Relaxed structures from a DFT study of the reaction PH2* → PH* + H* (decomposition of an adsorbed fragment; the group's H moves to a surface Si atom that is two bonds from its site, and its P atom bonds to a surface Si atom that is bonded to its site) at the two atoms of one dimer (Si-PH2 and Si-H) on otherwise clean Si(001)-2×1, strained by +1.5% in its plane

They can include metastable forms and reference structures, such as a clean host or a free molecule. Learned potentials proposed many of the starting structures, and made any amorphous part.

A slab (H35PSi112), relaxed in r2SCAN+rVV10 with the first 64 atoms held:
148
Lattice="15.6054 0 0 0 15.6054 0 0 0 25" pbc="T T F"
H 1.951 0.807 6
H 5.852 0.807 6
H 9.753 0.807 6
H 13.655 0.807 6
H 1.951 3.094 6
H 5.852 3.094 6
H 9.753 3.094 6
H 13.655 3.094 6
H 1.951 4.708 6
H 5.852 4.708 6
H 9.753 4.708 6
H 13.655 4.708 6
H 1.951 6.996 6
H 5.852 6.996 6
H 9.753 6.996 6
H 13.655 6.996 6
H 1.951 8.61 6
H 5.852 8.61 6
H 9.753 8.61 6
H 13.655 8.61 6
H 1.951 10.897 6
H 5.852 10.897 6
H 9.753 10.897 6
H 13.655 10.897 6
H 1.951 12.511 6
H 5.852 12.511 6
H 9.753 12.511 6
H 13.655 12.511 6
H 1.951 14.798 6
H 5.852 14.798 6
H 9.753 14.798 6
H 13.655 14.798 6
Si 1.951 1.951 6.955
Si 5.852 1.951 6.955
Si 9.753 1.951 6.955
Si 13.655 1.951 6.955
Si 1.951 5.852 6.955
Si 5.852 5.852 6.955
Si 9.753 5.852 6.955
Si 13.655 5.852 6.955
Si 1.951 9.753 6.955
Si 5.852 9.753 6.955
Si 9.753 9.753 6.955
Si 13.655 9.753 6.955
Si 1.951 13.655 6.955
Si 5.852 13.655 6.955
Si 9.753 13.655 6.955
Si 13.655 13.655 6.955
Si 0 1.951 8.3
Si 3.901 1.951 8.3
Si 7.803 1.951 8.3
Si 11.704 1.951 8.3
Si 0 5.852 8.3
Si 3.901 5.852 8.3
Si 7.803 5.852 8.3
Si 11.704 5.852 8.3
Si 0 9.753 8.3
Si 3.901 9.753 8.3
Si 7.803 9.753 8.3
Si 11.704 9.753 8.3
Si 0 13.655 8.3
Si 3.901 13.655 8.3
Si 7.803 13.655 8.3
Si 11.704 13.655 8.3
Si 3.917 0 9.646
Si 7.739 0 9.639
Si 11.718 0 9.645
Si 15.542 0 9.638
Si 3.962 3.9 9.636
Si 7.789 3.9 9.646
Si 11.762 3.902 9.645
Si 15.587 3.901 9.645
Si 3.915 7.803 9.643
Si 7.745 7.803 9.636
Si 11.729 7.803 9.638
Si 15.543 7.803 9.638
Si 3.962 11.706 9.636
Si 7.789 11.705 9.646
Si 11.761 11.703 9.645
Si 15.587 11.704 9.645
Si 1.915 0 10.88
Si 9.718 0 10.881
Si 1.984 3.901 10.878
Si 9.782 3.905 10.896
Si 1.916 7.803 10.881
Si 9.732 7.803 10.867
Si 1.983 11.705 10.878
Si 9.781 11.699 10.896
Si 5.826 0 11.092
Si 13.628 0 11.089
Si 5.877 3.895 11.082
Si 13.68 3.904 11.093
Si 5.828 7.803 11.081
Si 13.633 7.802 11.09
Si 5.876 11.711 11.082
Si 13.679 11.701 11.093
Si 9.751 1.946 12.196
Si 1.952 1.951 12.187
Si 1.951 5.851 12.187
Si 9.787 5.864 12.179
Si 9.783 9.74 12.181
Si 1.951 9.755 12.187
Si 1.952 13.654 12.187
Si 9.75 13.659 12.196
Si 13.658 1.949 12.487
Si 5.854 1.951 12.493
Si 5.842 5.847 12.47
Si 13.649 5.853 12.492
Si 5.84 9.758 12.47
Si 13.648 9.751 12.492
Si 5.853 13.655 12.492
Si 13.658 13.656 12.487
Si 0.12 1.847 13.716
Si 7.92 1.838 13.729
Si 11.593 2.044 13.717
Si 3.784 2.054 13.716
Si 3.785 5.745 13.715
Si 11.575 5.811 13.712
Si 7.924 5.894 13.665
Si 0.116 5.954 13.712
Si 0.115 9.65 13.712
Si 7.918 9.71 13.668
Si 11.573 9.791 13.711
Si 3.783 9.861 13.715
Si 3.784 13.551 13.717
Si 11.592 13.563 13.717
Si 0.119 13.756 13.717
Si 7.918 13.77 13.727
Si 2.903 0 14.44
Si 1 3.902 14.44
Si 8.836 3.875 14.438
Si 2.908 7.803 14.436
Si 1 11.702 14.441
Si 8.831 11.731 14.431
Si 10.701 0.001 14.45
Si 8.596 7.801 14.908
Si 11.007 7.801 14.88
Si 0.676 -0.001 15.132
Si 3.229 3.9 15.135
Si 11.053 3.92 15.082
Si 0.682 7.802 15.122
Si 3.23 11.705 15.137
Si 11.046 11.684 15.076
Si 8.472 0 15.151
H 11.485 7.802 16.295
H 6.443 7.853 16.635
P 7.791 7.606 17.021
H 8.027 8.965 17.37

A slab (H35PSi112), relaxed in r2SCAN+rVV10 with the first 64 atoms held:
148
Lattice="15.6054 0 0 0 15.6054 0 0 0 25" pbc="T T F"
H 1.951 0.807 6
H 5.852 0.807 6
H 9.753 0.807 6
H 13.655 0.807 6
H 1.951 3.094 6
H 5.852 3.094 6
H 9.753 3.094 6
H 13.655 3.094 6
H 1.951 4.708 6
H 5.852 4.708 6
H 9.753 4.708 6
H 13.655 4.708 6
H 1.951 6.996 6
H 5.852 6.996 6
H 9.753 6.996 6
H 13.655 6.996 6
H 1.951 8.61 6
H 5.852 8.61 6
H 9.753 8.61 6
H 13.655 8.61 6
H 1.951 10.897 6
H 5.852 10.897 6
H 9.753 10.897 6
H 13.655 10.897 6
H 1.951 12.511 6
H 5.852 12.511 6
H 9.753 12.511 6
H 13.655 12.511 6
H 1.951 14.798 6
H 5.852 14.798 6
H 9.753 14.798 6
H 13.655 14.798 6
Si 1.951 1.951 6.955
Si 5.852 1.951 6.955
Si 9.753 1.951 6.955
Si 13.655 1.951 6.955
Si 1.951 5.852 6.955
Si 5.852 5.852 6.955
Si 9.753 5.852 6.955
Si 13.655 5.852 6.955
Si 1.951 9.753 6.955
Si 5.852 9.753 6.955
Si 9.753 9.753 6.955
Si 13.655 9.753 6.955
Si 1.951 13.655 6.955
Si 5.852 13.655 6.955
Si 9.753 13.655 6.955
Si 13.655 13.655 6.955
Si 0 1.951 8.3
Si 3.901 1.951 8.3
Si 7.803 1.951 8.3
Si 11.704 1.951 8.3
Si 0 5.852 8.3
Si 3.901 5.852 8.3
Si 7.803 5.852 8.3
Si 11.704 5.852 8.3
Si 0 9.753 8.3
Si 3.901 9.753 8.3
Si 7.803 9.753 8.3
Si 11.704 9.753 8.3
Si 0 13.655 8.3
Si 3.901 13.655 8.3
Si 7.803 13.655 8.3
Si 11.704 13.655 8.3
Si 3.917 0 9.646
Si 7.739 0 9.639
Si 11.718 0 9.644
Si 15.542 0 9.638
Si 3.962 3.9 9.636
Si 7.789 3.9 9.646
Si 11.762 3.902 9.645
Si 15.587 3.901 9.645
Si 3.915 7.803 9.643
Si 7.744 7.803 9.636
Si 11.729 7.803 9.638
Si 15.543 7.803 9.638
Si 3.962 11.706 9.636
Si 7.789 11.705 9.646
Si 11.761 11.703 9.645
Si 15.587 11.704 9.645
Si 1.915 0 10.88
Si 9.718 0 10.88
Si 1.984 3.901 10.878
Si 9.782 3.905 10.895
Si 1.916 7.803 10.881
Si 9.731 7.803 10.866
Si 1.983 11.705 10.877
Si 9.781 11.7 10.895
Si 5.826 0 11.093
Si 13.628 0 11.089
Si 5.877 3.894 11.082
Si 13.68 3.904 11.093
Si 5.827 7.803 11.082
Si 13.633 7.802 11.09
Si 5.877 11.711 11.082
Si 13.68 11.701 11.094
Si 9.751 1.947 12.195
Si 1.952 1.951 12.187
Si 1.951 5.85 12.187
Si 9.787 5.864 12.179
Si 9.784 9.741 12.18
Si 1.95 9.755 12.186
Si 1.952 13.654 12.187
Si 9.752 13.659 12.195
Si 13.659 1.949 12.488
Si 5.854 1.95 12.494
Si 5.842 5.847 12.471
Si 13.649 5.853 12.492
Si 5.84 9.759 12.471
Si 13.648 9.751 12.493
Si 5.853 13.655 12.492
Si 13.659 13.656 12.487
Si 0.121 1.844 13.717
Si 7.922 1.837 13.73
Si 11.592 2.045 13.717
Si 3.783 2.055 13.717
Si 3.784 5.744 13.715
Si 11.575 5.808 13.712
Si 7.924 5.893 13.666
Si 0.116 5.954 13.713
Si 0.117 9.65 13.713
Si 7.919 9.71 13.668
Si 11.573 9.792 13.712
Si 3.782 9.864 13.715
Si 3.783 13.55 13.717
Si 11.592 13.562 13.718
Si 0.121 13.758 13.717
Si 7.92 13.77 13.728
Si 2.902 0 14.44
Si 1 3.901 14.441
Si 8.84 3.875 14.436
Si 2.909 7.803 14.436
Si 1.002 11.702 14.44
Si 8.836 11.731 14.428
Si 10.704 0.001 14.451
Si 8.598 7.801 14.908
Si 11.009 7.8 14.878
Si 0.676 -0.001 15.138
Si 3.229 3.9 15.139
Si 11.054 3.92 15.087
Si 0.682 7.802 15.125
Si 3.231 11.706 15.142
Si 11.049 11.684 15.082
Si 8.475 0 15.153
H 11.486 7.801 16.294
H 6.464 7.911 16.663
P 7.807 7.609 17.027
H 8.103 8.954 17.382

A slab (H35PSi112), relaxed in r2SCAN+rVV10 with the first 64 atoms held:
148
Lattice="15.6054 0 0 0 15.6054 0 0 0 25" pbc="T T F"
H 1.951 0.807 6
H 5.852 0.807 6
H 9.753 0.807 6
H 13.655 0.807 6
H 1.951 3.094 6
H 5.852 3.094 6
H 9.753 3.094 6
H 13.655 3.094 6
H 1.951 4.708 6
H 5.852 4.708 6
H 9.753 4.708 6
H 13.655 4.708 6
H 1.951 6.996 6
H 5.852 6.996 6
H 9.753 6.996 6
H 13.655 6.996 6
H 1.951 8.61 6
H 5.852 8.61 6
H 9.753 8.61 6
H 13.655 8.61 6
H 1.951 10.897 6
H 5.852 10.897 6
H 9.753 10.897 6
H 13.655 10.897 6
H 1.951 12.511 6
H 5.852 12.511 6
H 9.753 12.511 6
H 13.655 12.511 6
H 1.951 14.798 6
H 5.852 14.798 6
H 9.753 14.798 6
H 13.655 14.798 6
Si 1.951 1.951 6.955
Si 5.852 1.951 6.955
Si 9.753 1.951 6.955
Si 13.655 1.951 6.955
Si 1.951 5.852 6.955
Si 5.852 5.852 6.955
Si 9.753 5.852 6.955
Si 13.655 5.852 6.955
Si 1.951 9.753 6.955
Si 5.852 9.753 6.955
Si 9.753 9.753 6.955
Si 13.655 9.753 6.955
Si 1.951 13.655 6.955
Si 5.852 13.655 6.955
Si 9.753 13.655 6.955
Si 13.655 13.655 6.955
Si 0 1.951 8.3
Si 3.901 1.951 8.3
Si 7.803 1.951 8.3
Si 11.704 1.951 8.3
Si 0 5.852 8.3
Si 3.901 5.852 8.3
Si 7.803 5.852 8.3
Si 11.704 5.852 8.3
Si 0 9.753 8.3
Si 3.901 9.753 8.3
Si 7.803 9.753 8.3
Si 11.704 9.753 8.3
Si 0 13.655 8.3
Si 3.901 13.655 8.3
Si 7.803 13.655 8.3
Si 11.704 13.655 8.3
Si 15.55 0 9.646
Si 3.936 3.896 9.626
Si 7.763 3.9 9.626
Si 11.763 3.882 9.619
Si 15.585 3.894 9.639
Si 3.936 7.808 9.626
Si 7.763 7.804 9.626
Si 11.763 7.822 9.619
Si 15.585 7.81 9.639
Si 15.55 11.704 9.646
Si 3.93 0.009 9.655
Si 7.774 0.009 9.657
Si 11.715 0.01 9.67
Si 3.93 11.695 9.655
Si 7.774 11.695 9.657
Si 11.716 11.694 9.67
Si 9.77 3.865 10.824
Si 9.77 7.839 10.825
Si 1.93 0.003 10.892
Si 1.967 3.898 10.888
Si 1.968 7.805 10.888
Si 1.93 11.701 10.891
Si 9.732 0.039 10.96
Si 9.732 11.665 10.959
Si 5.858 0.025 11.097
Si 5.843 3.893 11.055
Si 13.673 3.882 11.066
Si 5.843 7.81 11.056
Si 13.673 7.821 11.067
Si 5.858 11.679 11.097
Si 13.639 11.708 11.107
Si 13.638 15.601 11.108
Si 9.881 5.852 11.979
Si 1.945 1.952 12.207
Si 2.028 5.852 12.181
Si 1.946 9.752 12.208
Si 1.892 13.654 12.189
Si 9.766 13.655 12.226
Si 9.727 2.016 12.274
Si 9.728 9.688 12.273
Si 5.815 5.852 12.405
Si 13.679 5.851 12.41
Si 5.854 13.655 12.45
Si 5.857 1.984 12.514
Si 13.637 1.957 12.5
Si 5.857 9.72 12.513
Si 13.638 9.747 12.499
Si 13.65 13.654 12.524
Si 8.006 5.852 13.293
Si 0.118 5.85 13.65
Si 11.615 5.852 13.583
Si 0.099 1.852 13.73
Si 11.568 1.973 13.746
Si 3.788 2.071 13.727
Si 3.795 5.851 13.733
Si 3.79 9.633 13.727
Si 11.568 9.731 13.746
Si 0.099 9.851 13.73
Si 0.125 13.654 13.738
Si 3.795 13.655 13.666
Si 7.892 13.656 13.71
Si 11.571 13.656 13.748
Si 7.877 2.138 13.851
Si 7.878 9.566 13.851
Si 2.841 0.048 14.425
Si 1.078 3.864 14.426
Si 1.076 7.838 14.424
Si 2.844 11.656 14.426
Si 8.817 0.075 14.476
Si 8.817 11.63 14.475
Si 10.984 3.982 14.865
Si 8.59 4.239 14.864
Si 8.59 7.464 14.863
Si 10.985 7.721 14.864
Si 11.029 0.017 14.969
Si 11.028 11.688 14.968
Si 3.289 3.944 15.093
Si 3.287 7.76 15.089
Si 0.635 11.733 15.07
Si 0.634 15.575 15.072
H 6.647 5.852 16.161
H 11.498 4.083 16.263
H 11.499 7.622 16.263
P 8.024 5.851 16.543

A slab (H35PSi112), relaxed in r2SCAN+rVV10 with the first 64 atoms held:
148
Lattice="15.6054 0 0 0 15.6054 0 0 0 25" pbc="T T F"
H 1.951 0.807 6
H 5.852 0.807 6
H 9.753 0.807 6
H 13.655 0.807 6
H 1.951 3.094 6
H 5.852 3.094 6
H 9.753 3.094 6
H 13.655 3.094 6
H 1.951 4.708 6
H 5.852 4.708 6
H 9.753 4.708 6
H 13.655 4.708 6
H 1.951 6.996 6
H 5.852 6.996 6
H 9.753 6.996 6
H 13.655 6.996 6
H 1.951 8.61 6
H 5.852 8.61 6
H 9.753 8.61 6
H 13.655 8.61 6
H 1.951 10.897 6
H 5.852 10.897 6
H 9.753 10.897 6
H 13.655 10.897 6
H 1.951 12.511 6
H 5.852 12.511 6
H 9.753 12.511 6
H 13.655 12.511 6
H 1.951 14.798 6
H 5.852 14.798 6
H 9.753 14.798 6
H 13.655 14.798 6
Si 1.951 1.951 6.955
Si 5.852 1.951 6.955
Si 9.753 1.951 6.955
Si 13.655 1.951 6.955
Si 1.951 5.852 6.955
Si 5.852 5.852 6.955
Si 9.753 5.852 6.955
Si 13.655 5.852 6.955
Si 1.951 9.753 6.955
Si 5.852 9.753 6.955
Si 9.753 9.753 6.955
Si 13.655 9.753 6.955
Si 1.951 13.655 6.955
Si 5.852 13.655 6.955
Si 9.753 13.655 6.955
Si 13.655 13.655 6.955
Si 0 1.951 8.3
Si 3.901 1.951 8.3
Si 7.803 1.951 8.3
Si 11.704 1.951 8.3
Si 0 5.852 8.3
Si 3.901 5.852 8.3
Si 7.803 5.852 8.3
Si 11.704 5.852 8.3
Si 0 9.753 8.3
Si 3.901 9.753 8.3
Si 7.803 9.753 8.3
Si 11.704 9.753 8.3
Si 0 13.655 8.3
Si 3.901 13.655 8.3
Si 7.803 13.655 8.3
Si 11.704 13.655 8.3
Si 3.942 3.893 9.625
Si 7.77 3.896 9.632
Si 11.77 3.883 9.614
Si 15.595 3.894 9.634
Si 3.934 7.81 9.62
Si 7.763 7.804 9.627
Si 11.761 7.821 9.621
Si 15.588 7.81 9.637
Si 15.556 11.704 9.643
Si 15.555 15.603 9.643
Si 3.935 0.006 9.651
Si 7.771 0.011 9.659
Si 11.702 0.01 9.679
Si 3.937 11.697 9.658
Si 7.775 11.7 9.661
Si 11.716 11.695 9.668
Si 9.787 3.861 10.832
Si 9.772 7.87 10.836
Si 1.974 3.896 10.888
Si 1.968 7.808 10.887
Si 1.934 11.702 10.89
Si 1.935 15.602 10.887
Si 9.72 0.027 10.989
Si 5.836 7.823 11.048
Si 9.736 11.687 10.961
Si 5.853 0.009 11.1
Si 5.845 3.881 11.062
Si 13.68 3.882 11.053
Si 13.674 7.83 11.062
Si 5.86 11.69 11.108
Si 13.643 11.704 11.096
Si 13.639 15.583 11.096
Si 9.849 5.861 11.971
Si 1.952 1.946 12.2
Si 2.023 5.853 12.177
Si 1.943 9.754 12.209
Si 1.894 13.652 12.19
Si 9.688 2.036 12.313
Si 9.71 9.717 12.277
Si 9.721 13.65 12.271
Si 5.791 5.858 12.382
Si 13.698 5.85 12.392
Si 13.689 1.947 12.467
Si 5.855 1.962 12.515
Si 5.867 9.725 12.512
Si 13.627 9.752 12.496
Si 13.657 13.642 12.517
Si 5.884 13.657 12.483
Si 7.964 5.862 13.283
Si 11.634 5.893 13.556
Si 0.121 1.839 13.733
Si 3.788 2.053 13.725
Si 0.121 5.853 13.652
Si 3.79 5.855 13.728
Si 3.794 9.641 13.719
Si 11.557 9.768 13.73
Si 0.09 9.859 13.726
Si 11.59 13.519 13.746
Si 0.128 13.649 13.74
Si 3.803 13.654 13.666
Si 11.658 1.93 13.751
Si 7.889 9.653 13.836
Si 7.911 13.668 13.766
Si 7.863 1.992 13.863
Si 2.833 0.034 14.431
Si 1.078 3.863 14.422
Si 1.069 7.849 14.423
Si 2.841 11.66 14.425
Si 10.784 3.939 14.47
Si 10.682 15.55 14.509
Si 8.445 4.174 14.825
Si 8.554 7.502 14.824
Si 10.948 7.748 14.845
Si 8.545 11.671 14.943
Si 8.448 0.009 15.035
Si 10.958 11.651 15.04
Si 3.288 3.938 15.077
Si 3.281 7.767 15.079
Si 0.632 11.732 15.076
Si 0.623 15.565 15.091
H 6.669 5.851 16.218
H 11.461 7.629 16.242
H 7.986 11.702 16.326
P 8.069 5.853 16.509

A slab (H35PSi112), relaxed in r2SCAN+rVV10 with the first 64 atoms held:
148
Lattice="15.6054 0 0 0 15.6054 0 0 0 25" pbc="T T F"
H 1.951 0.807 6
H 5.852 0.807 6
H 9.753 0.807 6
H 13.655 0.807 6
H 1.951 3.094 6
H 5.852 3.094 6
H 9.753 3.094 6
H 13.655 3.094 6
H 1.951 4.708 6
H 5.852 4.708 6
H 9.753 4.708 6
H 13.655 4.708 6
H 1.951 6.996 6
H 5.852 6.996 6
H 9.753 6.996 6
H 13.655 6.996 6
H 1.951 8.61 6
H 5.852 8.61 6
H 9.753 8.61 6
H 13.655 8.61 6
H 1.951 10.897 6
H 5.852 10.897 6
H 9.753 10.897 6
H 13.655 10.897 6
H 1.951 12.511 6
H 5.852 12.511 6
H 9.753 12.511 6
H 13.655 12.511 6
H 1.951 14.798 6
H 5.852 14.798 6
H 9.753 14.798 6
H 13.655 14.798 6
Si 1.951 1.951 6.955
Si 5.852 1.951 6.955
Si 9.753 1.951 6.955
Si 13.655 1.951 6.955
Si 1.951 5.852 6.955
Si 5.852 5.852 6.955
Si 9.753 5.852 6.955
Si 13.655 5.852 6.955
Si 1.951 9.753 6.955
Si 5.852 9.753 6.955
Si 9.753 9.753 6.955
Si 13.655 9.753 6.955
Si 1.951 13.655 6.955
Si 5.852 13.655 6.955
Si 9.753 13.655 6.955
Si 13.655 13.655 6.955
Si 0 1.951 8.3
Si 3.901 1.951 8.3
Si 7.803 1.951 8.3
Si 11.704 1.951 8.3
Si 0 5.852 8.3
Si 3.901 5.852 8.3
Si 7.803 5.852 8.3
Si 11.704 5.852 8.3
Si 0 9.753 8.3
Si 3.901 9.753 8.3
Si 7.803 9.753 8.3
Si 11.704 9.753 8.3
Si 0 13.655 8.3
Si 3.901 13.655 8.3
Si 7.803 13.655 8.3
Si 11.704 13.655 8.3
Si 15.551 0 9.645
Si 3.941 3.895 9.626
Si 7.775 3.898 9.634
Si 11.768 3.883 9.618
Si 15.59 3.895 9.638
Si 3.937 7.809 9.623
Si 7.768 7.808 9.632
Si 11.763 7.822 9.621
Si 15.588 7.809 9.638
Si 7.764 11.696 9.65
Si 15.554 11.704 9.641
Si 3.933 0.008 9.655
Si 7.772 0.007 9.661
Si 11.703 0.009 9.677
Si 3.93 11.696 9.653
Si 11.714 11.694 9.664
Si 9.787 3.858 10.839
Si 9.778 7.851 10.84
Si 1.931 0.002 10.89
Si 1.971 3.898 10.888
Si 1.969 7.806 10.887
Si 1.931 11.703 10.89
Si 9.724 11.667 10.939
Si 9.722 0.03 10.981
Si 5.855 0.02 11.101
Si 5.846 3.889 11.057
Si 13.676 3.886 11.064
Si 5.841 7.817 11.052
Si 13.675 7.818 11.063
Si 5.852 11.684 11.097
Si 13.641 11.706 11.093
Si 13.634 15.603 11.101
Si 9.876 5.853 11.985
Si 1.947 1.951 12.206
Si 2.027 5.852 12.181
Si 1.944 9.753 12.206
Si 9.726 13.634 12.221
Si 1.891 13.655 12.188
Si 9.71 2.014 12.302
Si 9.705 9.71 12.271
Si 5.809 5.856 12.394
Si 13.679 5.852 12.413
Si 5.858 1.98 12.518
Si 13.654 1.96 12.495
Si 5.859 9.725 12.509
Si 13.643 9.749 12.485
Si 13.664 13.65 12.504
Si 5.863 13.653 12.461
Si 7.991 5.859 13.288
Si 11.615 5.859 13.589
Si 0.107 1.849 13.733
Si 3.789 2.066 13.726
Si 0.118 5.851 13.65
Si 3.796 5.854 13.729
Si 3.79 9.64 13.722
Si 11.574 9.718 13.717
Si 0.097 9.853 13.727
Si 7.901 13.624 13.723
Si 11.579 13.616 13.697
Si 0.126 13.656 13.74
Si 3.796 13.655 13.664
Si 11.599 2.011 13.753
Si 7.883 9.633 13.834
Si 7.875 2.101 13.857
Si 2.839 0.044 14.427
Si 1.078 3.866 14.426
Si 1.074 7.84 14.423
Si 2.84 11.66 14.426
Si 10.852 0.009 14.706
Si 8.571 0.032 14.762
Si 10.933 3.996 14.828
Si 8.554 7.501 14.838
Si 8.545 4.232 14.861
Si 10.952 7.731 14.854
Si 8.511 11.657 14.936
Si 10.91 11.67 14.851
Si 3.289 3.943 15.084
Si 3.286 7.765 15.082
Si 0.63 11.733 15.07
Si 0.632 15.574 15.081
H 6.627 5.879 16.156
H 11.47 7.661 16.252
H 8.032 11.715 16.347
P 8.008 5.883 16.523

A slab (H35PSi112), relaxed in r2SCAN+rVV10 with the first 64 atoms held:
148
Lattice="15.6054 0 0 0 15.6054 0 0 0 25" pbc="T T F"
H 1.951 0.807 6
H 5.852 0.807 6
H 9.753 0.807 6
H 13.655 0.807 6
H 1.951 3.094 6
H 5.852 3.094 6
H 9.753 3.094 6
H 13.655 3.094 6
H 1.951 4.708 6
H 5.852 4.708 6
H 9.753 4.708 6
H 13.655 4.708 6
H 1.951 6.996 6
H 5.852 6.996 6
H 9.753 6.996 6
H 13.655 6.996 6
H 1.951 8.61 6
H 5.852 8.61 6
H 9.753 8.61 6
H 13.655 8.61 6
H 1.951 10.897 6
H 5.852 10.897 6
H 9.753 10.897 6
H 13.655 10.897 6
H 1.951 12.511 6
H 5.852 12.511 6
H 9.753 12.511 6
H 13.655 12.511 6
H 1.951 14.798 6
H 5.852 14.798 6
H 9.753 14.798 6
H 13.655 14.798 6
Si 1.951 1.951 6.955
Si 5.852 1.951 6.955
Si 9.753 1.951 6.955
Si 13.655 1.951 6.955
Si 1.951 5.852 6.955
Si 5.852 5.852 6.955
Si 9.753 5.852 6.955
Si 13.655 5.852 6.955
Si 1.951 9.753 6.955
Si 5.852 9.753 6.955
Si 9.753 9.753 6.955
Si 13.655 9.753 6.955
Si 1.951 13.655 6.955
Si 5.852 13.655 6.955
Si 9.753 13.655 6.955
Si 13.655 13.655 6.955
Si 0 1.951 8.3
Si 3.901 1.951 8.3
Si 7.803 1.951 8.3
Si 11.704 1.951 8.3
Si 0 5.852 8.3
Si 3.901 5.852 8.3
Si 7.803 5.852 8.3
Si 11.704 5.852 8.3
Si 0 9.753 8.3
Si 3.901 9.753 8.3
Si 7.803 9.753 8.3
Si 11.704 9.753 8.3
Si 0 13.655 8.3
Si 3.901 13.655 8.3
Si 7.803 13.655 8.3
Si 11.704 13.655 8.3
Si 15.551 0.001 9.643
Si 3.94 3.895 9.624
Si 7.778 3.894 9.639
Si 11.773 3.882 9.617
Si 15.591 3.895 9.638
Si 3.937 7.809 9.623
Si 7.768 7.808 9.631
Si 11.77 7.823 9.616
Si 15.587 7.809 9.638
Si 15.552 11.704 9.64
Si 3.934 0.006 9.655
Si 7.77 0.004 9.661
Si 11.705 0.008 9.675
Si 3.927 11.697 9.653
Si 7.759 11.7 9.651
Si 11.708 11.699 9.668
Si 9.797 3.854 10.842
Si 9.782 7.856 10.826
Si 1.931 0.002 10.888
Si 1.972 3.899 10.888
Si 1.969 7.806 10.886
Si 1.928 11.702 10.889
Si 9.713 11.679 10.948
Si 9.721 0.026 10.974
Si 5.855 0.017 11.107
Si 13.636 -0.001 11.1
Si 5.844 3.89 11.055
Si 13.68 3.889 11.065
Si 5.841 7.816 11.053
Si 13.674 7.818 11.065
Si 5.846 11.685 11.099
Si 13.639 11.704 11.092
Si 9.875 5.857 11.973
Si 1.948 1.951 12.204
Si 2.024 5.853 12.182
Si 1.941 9.753 12.207
Si 1.887 13.655 12.184
Si 9.709 1.996 12.308
Si 9.706 9.714 12.262
Si 9.729 13.649 12.252
Si 5.809 5.854 12.394
Si 13.668 5.852 12.417
Si 5.853 1.981 12.514
Si 13.665 1.962 12.494
Si 5.855 9.728 12.504
Si 13.633 9.748 12.488
Si 5.851 13.649 12.472
Si 13.669 13.651 12.498
Si 7.994 5.853 13.28
Si 11.598 5.842 13.586
Si 0.112 5.852 13.648
Si 0.113 1.85 13.732
Si 3.787 2.065 13.727
Si 3.796 5.856 13.728
Si 3.789 9.638 13.722
Si 11.558 9.73 13.717
Si 0.09 9.853 13.725
Si 11.601 13.594 13.706
Si 0.126 13.653 13.74
Si 3.784 13.652 13.667
Si 11.628 2.035 13.781
Si 7.865 2.119 13.846
Si 7.882 9.643 13.811
Si 7.862 13.603 13.78
Si 2.833 0.044 14.431
Si 1.076 3.869 14.426
Si 1.071 7.841 14.421
Si 2.832 11.654 14.429
Si 10.83 0.018 14.585
Si 8.556 0.035 14.728
Si 8.546 7.505 14.824
Si 10.944 7.732 14.843
Si 10.965 4.003 14.9
Si 8.573 4.23 14.855
Si 8.501 11.641 14.935
Si 10.916 11.672 14.923
Si 3.286 3.944 15.08
Si 3.283 7.765 15.084
Si 0.622 11.731 15.076
Si 0.624 15.573 15.083
H 6.618 5.866 16.115
H 11.457 7.658 16.244
H 11.458 11.678 16.313
P 7.993 5.877 16.507
